Relaxed structures: P63/mmc Nd(0001) on P63mc ZnO(0001)A

3 cells of Nd(0001) on 4 of ZnO(0001)A, with [01-10] along [11-20]; the film is strained by +1.1% and +1.1% in the plane and −1.6% along its normal. The learned potential PET-MAD placed the film on the substrate, for up to three pairs of terminations. DFT then relaxed up to 6 Å on each side of the interface, with the rest of the substrate held and the rest of the film rigid, and the same atoms of each slab alone.

The interface (Nd12O36Zn36), relaxed in r2SCAN+rVV10:
84
Lattice="6.4641 0 0 -3.232 5.5981 0 0 0 48" pbc="T T F"
Zn -1.613 2.806 7.453
O 4.848 1.049 8.284
O -0.096 3.686 8.287
O 3.323 3.684 8.288
O 1.618 0.936 8.366
Zn 1.617 4.67 8.688
Zn 0.112 1.802 9.059
Zn 3.119 1.806 9.059
Zn -1.619 4.796 9.065
O 1.618 4.664 10.762
O -0.006 1.868 11.004
O 3.228 1.868 11.008
O -1.617 4.663 11.007
Zn 1.614 0.933 11.597
Zn 4.846 0.889 11.553
Zn 0.039 3.752 11.555
Zn 3.193 3.752 11.557
O 1.616 0.933 13.54
O 4.848 0.933 13.54
O 0 3.732 13.54
O 3.232 3.732 13.54
Zn 0 1.866 14.166
Zn 3.232 1.866 14.166
Zn -1.616 4.665 14.166
Zn 1.616 4.665 14.166
O 0 1.866 16.141
O 3.232 1.866 16.141
O -1.616 4.665 16.141
O 1.616 4.665 16.141
Zn 1.616 0.933 16.767
Zn 4.848 0.933 16.767
Zn 0 3.732 16.767
Zn 3.232 3.732 16.767
O 1.616 0.933 18.742
O 4.848 0.933 18.742
O 0 3.732 18.742
O 3.232 3.732 18.742
Zn 0 1.866 19.368
Zn 3.232 1.866 19.368
Zn -1.616 4.665 19.368
Zn 1.616 4.665 19.368
O 0 1.866 21.343
O 3.232 1.866 21.343
O -1.616 4.665 21.343
O 1.616 4.665 21.343
Zn 1.616 0.933 21.968
Zn 4.848 0.933 21.968
Zn 0 3.732 21.968
Zn 3.232 3.732 21.968
O 1.616 0.933 23.944
O 4.848 0.933 23.944
O 0 3.732 23.944
O 3.232 3.732 23.944
Zn 0 1.866 24.569
Zn 3.232 1.866 24.569
Zn -1.616 4.665 24.569
Zn 1.616 4.665 24.569
O 0.018 1.852 26.55
O 3.207 1.85 26.547
O -1.622 4.687 26.547
O 1.613 4.66 26.531
Zn 4.844 0.935 27.119
Zn -0.01 3.729 27.121
Zn 3.234 3.725 27.128
Zn 1.613 0.93 27.268
O 4.841 0.946 29.079
O -0.036 3.72 29.082
O 3.247 3.707 29.086
O 1.61 0.927 29.272
Zn -0.083 1.903 29.91
Zn 3.302 1.897 29.942
Zn -1.631 4.576 29.947
Nd 1.605 4.654 30.324
Nd 1.527 0.978 32.239
Nd -1.543 2.765 32.558
Nd 2.747 3.844 34.705
Nd -0.214 5.581 35.065
Nd -0.254 1.832 35.332
Nd 1.867 1.784 38.036
Nd -1.365 3.65 38.036
Nd 1.867 5.516 38.036
Nd 4.016 1.785 40.814
Nd 0.783 3.651 40.814
Nd -2.449 5.517 40.814

The strained slab of P63/mmc Nd(0001) alone (Nd12), relaxed in r2SCAN+rVV10:
12
Lattice="6.4641 0 0 -3.232 5.5981 0 0 0 22.4" pbc="T T F"
Nd 1.614 0.995 6.876
Nd -1.626 2.867 6.873
Nd 1.601 4.715 6.877
Nd -0.533 1.018 9.71
Nd 2.702 2.885 9.682
Nd -0.532 4.749 9.683
Nd 1.652 1.038 12.767
Nd -1.58 2.904 12.767
Nd 1.652 4.77 12.767
Nd 3.801 1.038 15.544
Nd 0.569 2.905 15.544
Nd -2.663 4.771 15.544

The interface (Nd12O36Zn36), relaxed in r2SCAN+rVV10:
84
Lattice="6.4641 0 0 -3.232 5.5981 0 0 0 46.08" pbc="T T F"
O 1.612 0.902 6.626
O -0.032 3.749 6.632
O 3.259 3.75 6.629
Zn -1.618 4.667 7.135
Zn 0.236 2.005 7.208
Zn 2.99 2.005 7.204
Zn 1.613 4.393 7.198
O -0.012 1.861 9.147
O 3.242 1.861 9.143
O 1.615 4.678 9.14
O -1.617 4.666 9.184
Zn 1.615 0.912 9.783
Zn 4.846 0.931 9.786
Zn -0.019 3.743 9.782
Zn 3.249 3.742 9.781
O 1.616 0.933 11.753
O 4.848 0.933 11.753
O 0 3.732 11.753
O 3.232 3.732 11.753
Zn 0 1.866 12.378
Zn 3.232 1.866 12.378
Zn -1.616 4.665 12.378
Zn 1.616 4.665 12.378
O 0 1.866 14.354
O 3.232 1.866 14.354
O -1.616 4.665 14.354
O 1.616 4.665 14.354
Zn 1.616 0.933 14.979
Zn 4.848 0.933 14.979
Zn 0 3.732 14.979
Zn 3.232 3.732 14.979
O 1.616 0.933 16.955
O 4.848 0.933 16.955
O 0 3.732 16.955
O 3.232 3.732 16.955
Zn 0 1.866 17.58
Zn 3.232 1.866 17.58
Zn -1.616 4.665 17.58
Zn 1.616 4.665 17.58
O 0 1.866 19.556
O 3.232 1.866 19.556
O -1.616 4.665 19.556
O 1.616 4.665 19.556
Zn 1.616 0.933 20.181
Zn 4.848 0.933 20.181
Zn 0 3.732 20.181
Zn 3.232 3.732 20.181
O 1.616 0.933 22.157
O 4.848 0.933 22.157
O 0 3.732 22.157
O 3.232 3.732 22.157
Zn 0 1.866 22.782
Zn 3.232 1.866 22.782
Zn -1.616 4.665 22.782
Zn 1.616 4.665 22.782
O 3.182 1.81 24.728
O -1.601 4.678 24.746
O -0.004 1.902 24.776
O 1.652 4.661 24.859
Zn 4.827 1.007 25.33
Zn 3.334 3.641 25.316
Zn -0.038 3.75 25.414
Zn 1.586 0.918 25.451
Zn 1.813 4.683 27.244
O 4.781 0.964 27.346
O 3.331 3.564 27.298
O 1.484 0.892 27.389
O 0.051 3.859 27.456
Zn -0.083 1.932 27.916
Zn 3.095 1.733 28.301
Zn -1.762 4.653 28.309
O -0.116 2.322 29.884
Nd 0.843 4.389 30.082
Nd 1.199 0.781 30.894
Nd 4.348 2.698 30.999
Nd 5.241 0.48 33.681
Nd 2.016 2.561 33.843
Nd -1.069 4.371 33.826
Nd 0.956 0.583 36.73
Nd 4.188 2.449 36.73
Nd 0.956 4.315 36.73
Nd 3.105 0.584 39.508
Nd -0.127 2.45 39.508
Nd 3.105 4.316 39.508
